Relaxed point defects in BaAl4Se7 (Pmn21)

Each is one defect in a periodic cell, named by the atoms that it adds and removes. Nearby atoms may have rearranged, and its site needn't be the most stable one. Unless it was free, the lattice is the bulk crystal's, which may come from another functional.

Se in place of one Ba atom (Al32Ba7Se57, charge +1, atomic moments summing to 0.7 μB), loosely relaxed in r2SCAN:
96
Lattice="0 -13.1392 0 0 -6.5696 12.4945 -15.6039 0 0" pbc="T T T"
Se -11.771 -12.009 0.046
Se -6.04 -8.633 0.027
Se -9.567 -2.118 0.002
Se -7.794 -12.189 0.103
Se -1.861 -8.615 0.078
Ba -15.559 -5.721 0.058
Se -7.771 -5.563 0.108
Se -11.731 -5.47 0.111
Se -3.852 -5.4 0.13
Se -13.719 -2.151 0.079
Se -5.851 -2.062 0.106
Se -3.849 -11.836 0.153
Se -1.61 -1.596 0.229
Se -15.485 -12.64 1.551
Al -13.822 -8.782 2.328
Al -11.729 -12.049 2.447
Al -1.912 -8.718 2.426
Al -13.549 -2.356 2.404
Al -1.994 -2.179 2.486
Al -3.952 -11.894 2.568
Al -11.742 -5.501 2.55
Al -3.9 -5.332 2.569
Se -13.909 -11.157 3.109
Se -1.782 -4.418 3.104
Se -11.62 -14.332 3.236
Se -9.716 -11.138 3.196
Se -6.04 -11.083 3.25
Se -11.744 -7.854 3.204
Se -0.015 -7.556 3.211
Se -9.656 -4.66 3.198
Se -13.818 -4.547 3.165
Se -5.989 -4.502 3.228
Se -15.516 -14.184 3.346
Se -3.975 -14.22 3.288
Ba -7.799 -14.113 3.293
Se -3.952 -7.666 3.26
Ba -7.733 -7.539 3.273
Se -1.939 -10.928 3.394
Al -9.705 -10.978 5.575
Al -5.974 -10.939 5.629
Al -9.695 -4.447 5.565
Al -5.942 -4.381 5.605
Al -11.678 -14.367 5.7
Al -3.963 -14.299 5.746
Al -11.696 -7.829 5.661
Al -3.942 -7.752 5.715
Se -9.609 -15.316 6.25
Se -9.597 -8.71 6.223
Se -6.028 -15.256 6.307
Se -13.817 -15.142 6.283
Se -1.825 -15.079 6.308
Se -7.837 -12.215 6.342
Se -13.795 -8.663 6.318
Se -6.02 -8.671 6.306
Se -7.804 -5.641 6.342
Se -11.758 -5.493 6.333
Se -11.767 -12.028 6.354
Se -3.903 -11.968 6.41
Se -1.832 -8.574 6.357
Se -3.87 -5.416 6.364
Ba -15.559 -5.613 6.576
Ba -0.012 -12.061 6.696
Al -13.733 -15.347 8.669
Al -1.878 -15.304 8.689
Al -13.732 -8.762 8.701
Al -1.843 -8.708 8.736
Al -11.726 -11.96 8.813
Al -11.732 -5.377 8.783
Al -3.853 -5.302 8.812
Al -3.895 -11.892 8.855
Se -9.623 -17.715 9.441
Se -13.801 -17.589 9.362
Se -1.773 -17.545 9.376
Se -11.669 -14.298 9.447
Se -15.594 -14.077 9.444
Se -13.791 -11.018 9.44
Se -5.965 -17.649 9.477
Se -3.932 -14.234 9.496
Se -9.631 -11.131 9.453
Se -5.989 -11.045 9.481
Se -1.819 -10.964 9.479
Se -11.661 -7.723 9.457
Se -3.884 -7.635 9.542
Se -15.567 -7.522 9.499
Ba -7.732 -7.49 9.55
Ba -7.778 -14.081 9.569
Al -9.673 -17.55 11.813
Al -9.67 -10.956 11.824
Al -5.898 -10.887 11.849
Al -5.949 -17.478 11.854
Al -11.668 -14.365 11.899
Al -3.941 -14.309 11.947
Al -11.654 -7.774 11.893
Al -3.833 -7.577 11.973
Se -9.588 -15.276 12.49
Se -13.775 -15.227 12.485

Se in place of one Ba atom (Al32Ba7Se57, charge -1, atomic moments summing to 0.6 μB), loosely relaxed in r2SCAN:
96
Lattice="0 -13.1392 0 0 -6.5696 12.4945 -15.6039 0 0" pbc="T T T"
Se -9.549 -2.077 0.032
Se -5.824 -1.992 0.002
Se -7.831 -12.175 0.139
Se -13.705 -8.656 0.126
Se -9.559 -8.694 0.052
Se -6.03 -8.623 0.051
Se -1.827 -8.564 0.119
Se -7.761 -5.538 0.137
Se -13.652 -2.266 0.085
Se -11.791 -11.989 0.165
Se -3.92 -11.851 0.187
Ba -15.423 -5.741 0.209
Se -11.696 -5.444 0.165
Se -3.875 -5.398 0.188
Se -1.931 -2.623 0.245
Al -13.733 -2.199 2.435
Al -13.714 -8.815 2.492
Al -1.86 -8.788 2.478
Al -11.753 -11.928 2.604
Al -3.853 -11.91 2.615
Al -11.73 -5.368 2.609
Al -3.909 -5.385 2.634
Al -1.806 -2.265 2.681
Se -3.891 -14.279 3.25
Se -15.579 -14.082 3.202
Se -9.621 -11.132 3.245
Se -3.963 -7.721 3.236
Se -15.577 -7.539 3.213
Se -13.81 -4.454 3.211
Se -9.628 -4.529 3.238
Se -6.013 -4.534 3.23
Se -11.677 -14.274 3.256
Ba -7.834 -14.094 3.287
Se -6 -11.169 3.253
Se -1.84 -10.982 3.32
Se -11.658 -7.698 3.271
Ba -7.842 -7.538 3.309
Se -1.814 -4.537 3.307
Se -13.742 -10.989 3.366
Al -9.686 -10.961 5.612
Al -5.953 -10.962 5.613
Al -9.684 -4.38 5.609
Al -5.968 -4.369 5.601
Al -11.679 -14.338 5.696
Al -3.94 -14.323 5.697
Al -11.677 -7.762 5.71
Al -3.963 -7.743 5.672
Se -9.603 -15.26 6.302
Se -6.025 -15.239 6.282
Ba -15.579 -12.141 6.306
Se -9.609 -8.699 6.31
Se -6.028 -8.688 6.281
Se -1.824 -8.498 6.279
Ba -15.565 -5.458 6.348
Se -13.786 -15.134 6.351
Se -1.829 -15.106 6.364
Se -7.82 -12.188 6.399
Se -11.731 -12.015 6.414
Se -3.894 -11.998 6.4
Se -13.793 -8.531 6.394
Se -7.821 -5.619 6.377
Se -11.733 -5.431 6.39
Se -3.917 -5.407 6.363
Al -1.921 -8.74 8.615
Al -13.726 -15.319 8.728
Al -1.875 -15.303 8.741
Al -3.883 -11.92 8.837
Al -13.677 -8.777 8.751
Al -11.754 -5.343 8.839
Al -3.887 -5.307 8.804
Al -11.716 -11.958 8.855
Se -13.834 -17.575 9.385
Se -1.802 -17.569 9.382
Se -13.805 -11.035 9.407
Se -1.8 -10.974 9.368
Se -3.949 -7.664 9.444
Se -0.019 -7.522 9.38
Se -9.651 -17.676 9.509
Se -5.988 -17.644 9.508
Se -11.656 -14.283 9.533
Se -3.934 -14.242 9.537
Se -15.597 -14.062 9.472
Se -9.629 -11.107 9.505
Se -5.97 -11.078 9.5
Se -11.663 -7.681 9.533
Ba -7.774 -14.057 9.618
Ba -7.768 -7.473 9.631
Al -9.724 -17.543 11.887
Al -5.98 -17.477 11.892
Al -9.658 -10.917 11.873
Al -5.892 -10.844 11.871
Al -3.697 -7.572 11.864
Al -11.643 -14.342 11.989
Al -3.914 -14.309 11.99
Al -11.68 -7.753 11.99
Se -1.194 -7.07 12.016

Se in place of one Ba atom (Al32Ba7Se57, charge -3, atomic moments summing to 0.6 μB), loosely relaxed in r2SCAN:
96
Lattice="0 -13.1392 0 0 -6.5696 12.4945 -15.6039 0 0" pbc="T T T"
Se -9.544 -8.705 0.022
Se -6.067 -8.704 0.013
Se -9.594 -2.056 0.015
Se -6.016 -2.05 0.013
Se -7.802 -12.202 0.099
Se -7.806 -5.582 0.115
Se -3.917 -5.376 0.145
Se -13.742 -2.182 0.113
Se -1.864 -2.178 0.108
Se -11.784 -11.987 0.191
Se -3.821 -11.987 0.186
Se -11.694 -5.383 0.157
Ba -15.591 -5.661 0.295
Se -0.048 -11.001 1.09
Al -14.16 -9.344 2.092
Al -1.508 -9.279 2.098
Al -13.767 -2.203 2.47
Al -1.832 -2.205 2.464
Al -11.668 -11.998 2.628
Al -3.93 -12.01 2.624
Al -11.68 -5.403 2.629
Al -3.9 -5.424 2.612
Se -15.598 -7.722 3.067
Se -9.513 -11.263 3.221
Se -6.081 -11.265 3.212
Se -11.547 -7.698 3.171
Se -3.984 -7.728 3.15
Se -13.786 -4.481 3.198
Se -5.989 -4.476 3.219
Se -1.803 -4.486 3.186
Se -9.6 -4.424 3.227
Se -3.942 -14.354 3.257
Se -11.659 -14.343 3.262
Ba -7.8 -14.244 3.296
Se -15.602 -14.084 3.271
Ba -7.839 -7.487 3.324
Se -2.222 -10.866 3.703
Se -13.342 -10.83 3.727
Al -11.65 -7.786 5.545
Al -3.937 -7.795 5.533
Al -9.651 -11 5.575
Al -5.949 -10.997 5.565
Al -9.656 -4.394 5.595
Al -5.937 -4.41 5.586
Al -11.651 -14.373 5.701
Al -3.951 -14.37 5.697
Se -5.989 -8.736 6.248
Se -9.575 -15.284 6.328
Se -6.025 -15.296 6.311
Se -1.843 -15.148 6.348
Ba -15.592 -12.201 6.308
Se -9.613 -8.745 6.278
Se -13.773 -8.46 6.339
Se -1.824 -8.479 6.337
Se -13.756 -15.155 6.352
Se -7.796 -12.213 6.4
Se -11.67 -12.061 6.42
Se -3.931 -12.056 6.412
Se -7.8 -5.654 6.356
Se -11.68 -5.464 6.356
Se -3.91 -5.475 6.351
Ba -0.004 -5.561 6.492
Al -13.709 -15.316 8.731
Al -1.897 -15.312 8.726
Al -13.747 -8.708 8.692
Al -1.855 -8.718 8.691
Al -11.703 -11.924 8.842
Al -3.905 -11.922 8.835
Al -11.741 -5.369 8.795
Al -3.86 -5.375 8.793
Se -13.796 -10.998 9.339
Se -1.809 -11.006 9.339
Se -13.806 -17.58 9.368
Se -1.8 -17.577 9.367
Se 0 -14.047 9.398
Se -9.646 -17.697 9.502
Se -5.958 -17.705 9.496
Se -11.624 -14.246 9.507
Se -3.989 -14.246 9.491
Se -9.607 -11.088 9.496
Se -6.002 -11.085 9.494
Se -11.681 -7.688 9.523
Se -3.922 -7.694 9.518
Se -0.002 -7.533 9.516
Ba -7.809 -14.09 9.575
Ba -7.805 -7.514 9.587
Al -9.709 -17.557 11.88
Al -5.896 -17.558 11.875
Al -4.031 -14.255 11.947
Al -9.673 -10.899 11.864
Al -5.94 -10.894 11.864
Al -11.588 -14.267 11.967
Al -11.743 -7.758 11.979
Al -3.865 -7.757 11.974
Se -13.692 -15.09 12.41
Se -1.922 -15.055 12.394

Se in place of one Al atom (Al31Ba8Se57, charge +3), loosely relaxed in r2SCAN:
96
Lattice="0 -13.1392 0 0 -6.5696 12.4945 -15.6039 0 0" pbc="T T T"
Se -11.881 -5.443 0.01
Se -7.885 -12.18 0.144
Se -11.814 -12.053 0.062
Se -9.97 -8.737 0.111
Se -6.128 -8.703 0.11
Se -1.933 -8.561 0.127
Se -7.881 -5.674 0.101
Ba -0.103 -5.124 0.056
Se -9.665 -2.196 0.095
Se -6.071 -2.118 0.108
Se -13.841 -2.043 0.068
Se -3.905 -12.037 0.224
Se -3.924 -5.399 0.216
Se -1.858 -2.027 0.193
Se -13.671 -8.84 2.351
Al -1.924 -8.79 2.45
Al -11.853 -5.356 2.433
Al -13.72 -2.166 2.435
Al -11.649 -12.013 2.477
Al -1.822 -2.133 2.57
Al -3.859 -11.96 2.662
Al -3.863 -5.288 2.653
Se -13.89 -11.136 3.059
Se -11.647 -14.308 3.193
Se -9.637 -11.078 3.169
Se -1.765 -11.006 3.191
Se -11.631 -7.656 3.25
Se -15.494 -7.579 3.175
Se -9.682 -4.98 3.226
Se -13.85 -4.417 3.158
Ba -7.649 -14.054 3.318
Se -15.522 -14.015 3.286
Se -5.933 -11.085 3.296
Ba -7.546 -7.644 3.349
Se -3.841 -7.63 3.349
Se -5.964 -4.5 3.319
Se -1.739 -4.428 3.252
Se -3.849 -14.273 3.433
Al -9.659 -10.968 5.545
Al -11.646 -14.358 5.639
Al -9.659 -4.484 5.584
Al -5.908 -10.959 5.677
Al -11.663 -7.773 5.746
Al -5.903 -4.363 5.698
Al -3.895 -7.758 5.8
Al -3.831 -14.314 5.903
Se -9.546 -15.318 6.103
Se -9.566 -8.694 6.215
Se -13.791 -15.111 6.293
Se -7.804 -12.207 6.347
Se -11.738 -12.005 6.259
Ba -0.085 -11.85 6.272
Se -13.795 -8.58 6.283
Se -5.917 -15.25 6.435
Se -5.975 -8.688 6.358
Se -1.771 -8.569 6.394
Se -7.768 -5.642 6.399
Se -11.744 -5.447 6.379
Se -3.832 -11.966 6.482
Se -3.826 -5.422 6.477
Ba -15.601 -5.484 6.591
Se -1.656 -14.977 6.658
Al -13.484 -15.43 8.581
Al -11.7 -11.907 8.691
Al -13.708 -8.778 8.663
Al -1.838 -8.764 8.77
Al -11.672 -5.443 8.81
Al -3.865 -11.925 8.924
Al -3.876 -5.4 8.924
Al -1.859 -15.363 8.997
Se -11.497 -14.268 9.302
Se -13.824 -11.066 9.271
Se -9.605 -17.696 9.448
Se -13.752 -17.632 9.365
Se -9.631 -11.089 9.428
Se -1.732 -11.053 9.431
Se -1.76 -17.645 9.524
Ba -7.783 -14.074 9.524
Se -5.971 -11.111 9.535
Se -11.637 -7.778 9.468
Se -15.552 -7.536 9.489
Se -5.961 -17.698 9.554
Se -3.903 -14.257 9.634
Se -3.9 -7.742 9.579
Ba -7.788 -7.536 9.588
Se -15.288 -14.277 9.794
Al -11.869 -14.307 11.678
Al -9.749 -17.53 11.811
Al -9.731 -10.994 11.803
Al -5.976 -17.546 11.924
Se -14.273 -14.935 11.932
Al -6.01 -10.96 11.911
Al -11.707 -7.837 11.914
Al -3.982 -7.795 12.027
Al -4.057 -14.302 12.073
Ba -0.106 -18.824 12.48

Se in place of one Al atom (Al31Ba8Se57, charge +1), loosely relaxed in r2SCAN:
96
Lattice="0 -13.1392 0 0 -6.5696 12.4945 -15.6039 0 0" pbc="T T T"
Se -6.034 -8.739 0.046
Se -1.873 -8.657 0.045
Ba -0.119 -5.397 0.014
Se -6.028 -2.155 0.043
Se -9.604 -2.13 0.017
Se -7.801 -12.23 0.137
Se -3.861 -12.075 0.15
Se -11.742 -12.022 0.122
Se -9.602 -8.726 0.091
Se -13.852 -8.591 0.116
Se -7.813 -5.651 0.126
Se -3.873 -5.466 0.147
Se -1.833 -2.105 0.122
Se -13.792 -2.042 0.105
Se -11.731 -5.401 0.184
Al -2.032 -8.838 2.384
Se -13.771 -8.765 2.537
Al -13.72 -2.223 2.477
Al -1.845 -2.206 2.506
Al -11.756 -11.953 2.551
Al -3.898 -12.008 2.594
Al -3.866 -5.386 2.591
Al -11.587 -5.275 2.642
Se -14.042 -11.184 2.925
Se -0.159 -7.485 3.108
Se -5.987 -11.165 3.227
Se -1.832 -11.042 3.165
Se -13.754 -4.485 3.174
Se -5.933 -4.509 3.243
Se -1.748 -4.508 3.176
Se -11.704 -14.253 3.297
Se -3.905 -14.335 3.299
Se -15.574 -14.112 3.274
Ba -7.879 -14.098 3.342
Se -9.719 -11.056 3.255
Se -3.985 -7.717 3.267
Se -11.163 -7.527 3.313
Se -9.56 -4.24 3.254
Ba -7.784 -7.421 3.355
Al -5.931 -10.968 5.594
Al -9.688 -10.944 5.636
Al -5.899 -4.386 5.619
Al -9.633 -4.3 5.633
Al -3.915 -14.35 5.749
Al -3.906 -7.788 5.721
Al -11.533 -7.676 5.686
Al -11.687 -14.315 5.757
Se -13.695 -8.503 6.225
Se -6.001 -15.266 6.317
Se -7.809 -12.2 6.347
Se -5.984 -8.705 6.295
Se -1.778 -8.595 6.317
Se -9.608 -15.196 6.392
Se -1.8 -15.161 6.411
Se -13.793 -15.149 6.393
Se -11.775 -11.98 6.401
Se -3.855 -12.006 6.392
Se -9.547 -8.715 6.4
Se -7.793 -5.606 6.356
Se -11.689 -5.361 6.409
Se -3.837 -5.449 6.4
Ba -0.056 -12.201 6.512
Ba -15.57 -5.514 6.488
Al -13.686 -8.719 8.606
Al -1.856 -8.759 8.685
Al -13.722 -15.325 8.755
Al -1.878 -15.323 8.783
Al -3.896 -11.955 8.832
Al -11.742 -11.936 8.847
Al -11.689 -5.354 8.843
Al -3.869 -5.41 8.844
Se -13.827 -10.97 9.348
Se -13.784 -17.586 9.442
Se -1.785 -17.606 9.415
Se -1.798 -11.029 9.388
Se -15.574 -7.523 9.412
Se -9.596 -17.67 9.499
Se -5.965 -17.727 9.487
Se -3.955 -14.29 9.512
Ba -7.83 -14.138 9.55
Se -9.626 -11.148 9.474
Se -5.994 -11.145 9.484
Se -11.651 -7.702 9.486
Se -3.911 -7.748 9.513
Ba -7.815 -7.562 9.542
Se -11.705 -14.262 9.601
Se -15.587 -14.119 9.585
Al -9.67 -10.971 11.841
Al -9.661 -17.554 11.868
Al -5.928 -17.574 11.858
Al -3.975 -14.367 11.948
Al -5.944 -10.986 11.855
Al -11.688 -7.795 11.93
Al -11.639 -14.299 12.046
Al -3.944 -7.836 11.959
Ba -0.144 -18.849 12.456

Se in place of one Al atom (Al31Ba8Se57, charge +2, atomic moments summing to 0.6 μB), loosely relaxed in r2SCAN:
96
Lattice="0 -13.1392 0 0 -6.5696 12.4945 -15.6039 0 0" pbc="T T T"
Ba -0.069 -5.222 0.029
Se -9.637 -2.172 0.049
Se -7.851 -12.228 0.143
Se -11.783 -12.037 0.08
Se -9.812 -8.741 0.088
Se -6.108 -8.748 0.078
Se -1.94 -8.683 0.091
Se -7.863 -5.678 0.116
Se -11.817 -5.438 0.108
Se -6.051 -2.167 0.079
Se -13.811 -2.039 0.086
Se -3.875 -12.089 0.206
Se -3.898 -5.462 0.199
Se -1.844 -2.1 0.17
Se -13.718 -8.775 2.344
Al -1.969 -8.815 2.426
Al -11.693 -11.952 2.499
Al -13.702 -2.183 2.457
Al -3.866 -12.014 2.649
Al -3.849 -5.355 2.638
Al -11.7 -5.293 2.556
Al -1.821 -2.192 2.553
Se -13.964 -11.128 2.922
Se -0.014 -7.504 3.097
Se -11.665 -14.248 3.246
Se -9.665 -11.034 3.2
Se -1.791 -11.026 3.195
Se -1.723 -4.494 3.232
Se -13.795 -4.434 3.176
Se -9.604 -4.446 3.214
Se -15.545 -14.055 3.257
Ba -7.775 -14.073 3.332
Se -5.947 -11.145 3.261
Se -3.914 -7.69 3.315
Se -11.343 -7.558 3.306
Ba -7.727 -7.478 3.309
Se -5.929 -4.506 3.283
Se -3.858 -14.329 3.399
Al -5.921 -10.961 5.633
Al -9.667 -10.926 5.579
Al -9.655 -4.346 5.603
Al -11.677 -14.29 5.701
Al -11.61 -7.697 5.715
Al -5.894 -4.38 5.661
Al -3.908 -7.781 5.766
Al -3.86 -14.344 5.861
Se -9.593 -15.217 6.276
Se -13.813 -15.058 6.345
Se -7.814 -12.188 6.343
Se -11.753 -11.943 6.319
Ba -0.106 -11.943 6.269
Se -9.559 -8.675 6.312
Se -5.994 -8.693 6.318
Se -13.755 -8.523 6.251
Se -5.955 -15.267 6.387
Se -1.78 -8.596 6.364
Se -7.798 -5.608 6.353
Se -11.722 -5.373 6.384
Se -3.852 -11.991 6.452
Se -3.825 -5.446 6.453
Se -1.7 -15.05 6.563
Ba -15.6 -5.511 6.551
Al -13.694 -8.748 8.629
Al -13.597 -15.355 8.665
Al -1.843 -8.792 8.74
Al -11.719 -11.901 8.758
Al -11.664 -5.397 8.813
Al -1.831 -15.344 8.928
Al -3.873 -11.973 8.894
Al -3.864 -5.436 8.898
Se -13.832 -11.02 9.292
Se -13.749 -17.603 9.371
Se -11.584 -14.25 9.432
Se -1.747 -11.078 9.4
Se -5.957 -17.755 9.535
Se -9.579 -17.692 9.467
Se -1.765 -17.643 9.472
Se -5.982 -11.17 9.519
Se -9.622 -11.106 9.452
Se -11.637 -7.741 9.469
Se -15.566 -7.544 9.455
Se -3.914 -14.306 9.592
Ba -7.86 -14.136 9.555
Se -3.904 -7.781 9.557
Ba -7.81 -7.586 9.573
Se -15.409 -14.258 9.812
Al -9.706 -17.555 11.832
Al -11.806 -14.322 11.842
Al -9.721 -10.996 11.824
Al -5.948 -17.592 11.905
Al -5.973 -11.005 11.892
Al -11.695 -7.815 11.913
Al -4.035 -14.365 12.026
Al -3.961 -7.849 12.005
Se -14.138 -15.03 12.249
Ba -0.145 -18.833 12.447

Ba in place of one Se atom (Al32Ba9Se55, charge +2), relaxed in r2SCAN:
96
Lattice="0 -13.1392 0 0 -6.5696 12.4945 -15.6039 0 0" pbc="T T T"
Se -13.806 -1.954 0.047
Se -7.843 -12.208 0.075
Se -3.878 -12.093 0.138
Se -5.993 -8.748 0.109
Se -1.748 -8.563 0.111
Se -7.868 -5.654 0.125
Se -11.751 -5.404 0.095
Se -6.069 -2.168 0.066
Se -9.64 -2.088 0.082
Se -1.867 -2.115 0.109
Ba -15.455 -5.544 0.187
Se -3.883 -5.478 0.174
Al -13.181 -8.936 2.22
Al -11.643 -11.306 2.35
Al -1.702 -8.846 2.442
Al -13.705 -2.048 2.408
Al -11.633 -5.224 2.535
Al -1.861 -2.253 2.48
Al -3.845 -12.092 2.576
Al -3.772 -5.454 2.606
Se -1.749 -11.12 3.086
Se -1.65 -4.541 3.136
Se -0.026 -14.071 3.2
Se -11.942 -13.694 3.239
Se -5.881 -11.181 3.231
Se -9.46 -10.952 3.188
Se -11.448 -7.551 3.239
Se -5.872 -4.641 3.233
Se -9.546 -4.37 3.169
Se -13.693 -4.297 3.174
Se -3.915 -14.399 3.308
Ba -7.864 -14.076 3.254
Se -15.2 -8.092 3.295
Se -3.715 -7.785 3.278
Ba -7.84 -7.498 3.281
Ba -14.374 -11.227 4.372
Al -9.66 -4.296 5.541
Al -11.723 -14.151 5.64
Al -5.899 -10.984 5.591
Al -9.565 -10.848 5.57
Al -5.909 -4.45 5.59
Al -3.868 -7.869 5.702
Al -11.565 -7.67 5.69
Al -3.969 -14.432 5.759
Se -9.674 -15.146 6.176
Se -6.052 -15.33 6.295
Se -13.875 -14.84 6.324
Se -7.783 -12.19 6.34
Se -5.975 -8.72 6.251
Se -9.522 -8.616 6.332
Se -13.674 -8.527 6.349
Se -7.835 -5.595 6.328
Se -11.73 -5.348 6.316
Se -1.886 -15.314 6.447
Se -11.659 -11.831 6.36
Se -1.784 -8.77 6.384
Ba -0.077 -5.594 6.416
Se -3.84 -5.53 6.396
Se -3.886 -12.099 6.484
Ba -0.6 -12.374 7.175
Al -13.718 -15.263 8.658
Al -13.69 -8.748 8.725
Al -1.95 -15.45 8.828
Al -11.725 -11.862 8.812
Al -1.916 -8.798 8.756
Al -3.94 -5.466 8.83
Al -11.72 -5.321 8.758
Al -3.986 -11.996 8.948
Se -13.842 -17.554 9.245
Se -1.84 -17.715 9.431
Se -9.615 -17.629 9.373
Se -11.639 -14.214 9.402
Se -13.855 -11.019 9.379
Se -0.012 -7.541 9.405
Se -5.996 -17.715 9.482
Se -6.066 -11.155 9.529
Se -9.635 -11.042 9.471
Se -3.987 -7.787 9.517
Se -11.664 -7.652 9.497
Ba -7.865 -7.543 9.54
Se -3.973 -14.342 9.583
Ba -7.83 -14.113 9.565
Se -0.048 -14.263 9.655
Se -1.973 -10.988 9.693
Al -9.661 -17.505 11.736
Al -11.605 -14.288 11.834
Al -9.687 -10.913 11.843
Al -5.942 -17.563 11.857
Al -5.969 -11.014 11.913
Al -3.92 -14.381 12.038
Al -3.983 -7.862 11.97
Al -11.685 -7.706 11.951
Ba -0.255 -18.85 12.257
Se -11.764 -18.471 12.489
Se -9.576 -15.257 12.481
Se -13.69 -15.16 12.453

Ba in place of one Se atom (Al32Ba9Se55, charge +4), relaxed in r2SCAN:
96
Lattice="0 -13.1392 0 0 -6.5696 12.4945 -15.6039 0 0" pbc="T T T"
Se -9.528 -2.217 0.005
Se -6.078 -2.21 -0.001
Ba 0.002 -12.277 0.109
Se -11.704 -5.305 0.136
Se -3.907 -5.289 0.136
Se -13.804 -2.137 0.132
Se -1.801 -2.134 0.132
Se -11.737 -12.275 0.166
Se -3.856 -12.271 0.161
Se -7.795 -12.159 0.223
Se -13.886 -8.297 0.316
Se -1.703 -8.247 0.333
Se -10.202 -8.956 0.508
Se -5.382 -8.954 0.5
Al -12.283 -9.218 1.83
Al -3.304 -9.178 1.84
Al -13.811 -2.3 2.518
Al -1.8 -2.298 2.519
Al -11.686 -12.23 2.612
Al -3.914 -12.209 2.607
Al -11.682 -5.293 2.585
Al -3.932 -5.281 2.587
Se -13.607 -10.875 2.919
Se -1.996 -10.85 2.917
Se -9.661 -11.249 3.233
Se -5.948 -11.245 3.231
Se -13.875 -4.616 3.168
Se -1.739 -4.611 3.172
Se -11.717 -14.501 3.334
Se -3.887 -14.481 3.332
Ba -7.795 -14.233 3.302
Se -0.002 -14.09 3.264
Ba -15.553 -7.94 3.339
Se -9.615 -4.435 3.293
Se -5.998 -4.412 3.291
Se -11.55 -7.554 3.403
Se -4.121 -7.541 3.399
Ba -7.798 -7.375 3.526
Al -9.709 -10.985 5.591
Al -5.897 -10.979 5.588
Al -9.673 -4.361 5.678
Al -5.933 -4.351 5.677
Al -11.701 -14.383 5.776
Al -3.902 -14.374 5.773
Al -11.634 -7.727 5.818
Al -3.971 -7.716 5.81
Se -1.771 -8.448 6.249
Se -7.801 -12.208 6.282
Se -13.828 -8.47 6.263
Se -9.599 -15.235 6.357
Se -6.002 -15.227 6.358
Se -11.794 -12.022 6.356
Se -3.81 -12.013 6.35
Se -9.597 -8.745 6.357
Se -6.003 -8.742 6.364
Se -13.793 -15.21 6.486
Se -1.81 -15.202 6.483
Se -7.8 -5.589 6.452
Se -11.734 -5.395 6.482
Se -3.872 -5.386 6.481
Ba -15.6 -12.304 6.62
Ba -0.006 -5.166 6.872
Al -1.837 -8.663 8.639
Al -13.767 -8.668 8.653
Al -11.707 -11.876 8.79
Al -3.898 -11.868 8.783
Al -13.711 -15.284 8.861
Al -1.893 -15.28 8.858
Al -11.702 -5.334 8.934
Al -3.902 -5.327 8.932
Ba -7.8 -13.979 9.083
Se -13.811 -10.947 9.311
Se -1.791 -10.942 9.3
Se -9.608 -11.069 9.414
Se -5.999 -11.068 9.41
Se -11.619 -14.211 9.528
Se -3.979 -14.201 9.529
Se -11.689 -7.714 9.479
Se -3.913 -7.708 9.474
Ba -7.798 -7.574 9.54
Se -0.001 -7.445 9.489
Se -9.616 -17.601 9.578
Se -5.988 -17.596 9.576
Se -13.749 -17.516 9.638
Se -1.855 -17.51 9.639
Se 0 -14.052 9.61
Al -9.582 -11.053 11.794
Al -6.028 -11.047 11.79
Al -9.749 -17.686 11.918
Al -5.842 -17.683 11.915
Al -11.841 -14.132 11.899
Al -3.754 -14.115 11.899
Al -11.659 -7.999 11.918
Al -3.944 -7.994 11.914
Ba -0.009 -11.606 12.17
Se -7.802 -12.482 12.474

Ba in place of one Se atom (Al32Ba9Se55, charge -2), relaxed in r2SCAN:
96
Lattice="0 -13.1392 0 0 -6.5696 12.4945 -15.6039 0 0" pbc="T T T"
Se -5.922 -8.785 0.116
Se -1.771 -8.722 0.108
Se -7.672 -5.732 0.084
Ba -0.038 -5.595 0.149
Se -11.675 -5.342 0.121
Se -5.925 -2.203 0.115
Al -11.015 -0.639 0.13
Se -7.792 -12.172 0.232
Se -3.843 -12.142 0.203
Se -3.789 -5.534 0.167
Se -1.817 -2.269 0.158
Se -13.448 -1.633 0.158
Se -9.309 -2.289 0.344
Ba -0.5 -12.449 0.45
Al -11.302 -11.909 2.052
Al -13.658 -8.825 2.336
Al -1.82 -8.824 2.482
Al -13.574 -2.044 2.46
Al -3.872 -5.479 2.61
Al -11.716 -5.341 2.563
Al -1.817 -2.314 2.556
Al -3.845 -12.056 2.661
Se -13.625 -11.137 2.695
Se -13.809 -4.368 3.022
Se -15.528 -7.585 3.147
Se -11.663 -7.707 3.21
Ba -7.988 -7.684 3.247
Se -5.976 -4.684 3.24
Se -9.579 -4.602 3.219
Se -1.78 -4.58 3.23
Se -3.879 -14.396 3.293
Se -15.6 -14.158 3.29
Ba -8.026 -14.071 3.331
Se -5.94 -11.258 3.273
Se -1.781 -11.071 3.262
Se -9.485 -10.963 3.345
Se -3.887 -7.81 3.262
Se -11.577 -14.222 3.429
Al -5.92 -11.043 5.637
Al -5.95 -4.465 5.603
Al -9.647 -4.383 5.58
Al -3.909 -14.432 5.733
Al -9.625 -10.906 5.685
Al -3.963 -7.858 5.707
Al -11.721 -7.778 5.669
Al -11.629 -14.288 5.775
Se -11.788 -5.388 6.139
Se -5.995 -15.336 6.292
Se -13.815 -14.948 6.312
Se -6.037 -8.768 6.256
Se -1.845 -8.655 6.35
Se -13.853 -8.593 6.256
Ba -0.148 -5.628 6.298
Se -9.57 -15.285 6.37
Se -1.799 -15.234 6.387
Se -3.84 -12.094 6.414
Se -11.691 -11.932 6.423
Se -9.652 -8.634 6.367
Se -7.827 -5.64 6.41
Se -3.897 -5.525 6.421
Se -7.797 -12.221 6.462
Ba -0.012 -12.096 6.485
Al -11.772 -5.31 8.536
Al -13.758 -15.158 8.644
Al -13.706 -8.643 8.647
Al -1.866 -8.742 8.73
Al -1.879 -15.369 8.755
Se -13.956 -17.49 8.938
Al -3.848 -11.988 8.859
Al -11.708 -11.81 8.855
Al -3.943 -5.435 8.871
Se -1.777 -11.015 9.419
Se -13.806 -10.903 9.405
Se -6.039 -17.767 9.543
Se -1.872 -17.625 9.46
Se -3.931 -14.324 9.535
Se -11.677 -14.158 9.473
Se -0.059 -14.039 9.503
Se -5.923 -11.155 9.487
Se -3.935 -7.774 9.53
Se -11.81 -7.49 9.468
Se -0.02 -7.481 9.459
Se -9.953 -17.41 9.556
Ba -7.846 -14.152 9.581
Se -9.599 -11.018 9.55
Ba -8.468 -7.274 9.923
Ba -12.836 -18.175 11.804
Al -5.924 -17.604 11.906
Al -11.505 -14.217 11.923
Al -9.544 -10.991 11.929
Al -5.85 -10.998 11.851
Al -3.873 -14.435 11.977
Al -3.884 -7.905 11.964
Al -9.923 -17.651 12.224
Se -9.442 -15.155 12.432
Se -13.669 -14.994 12.477
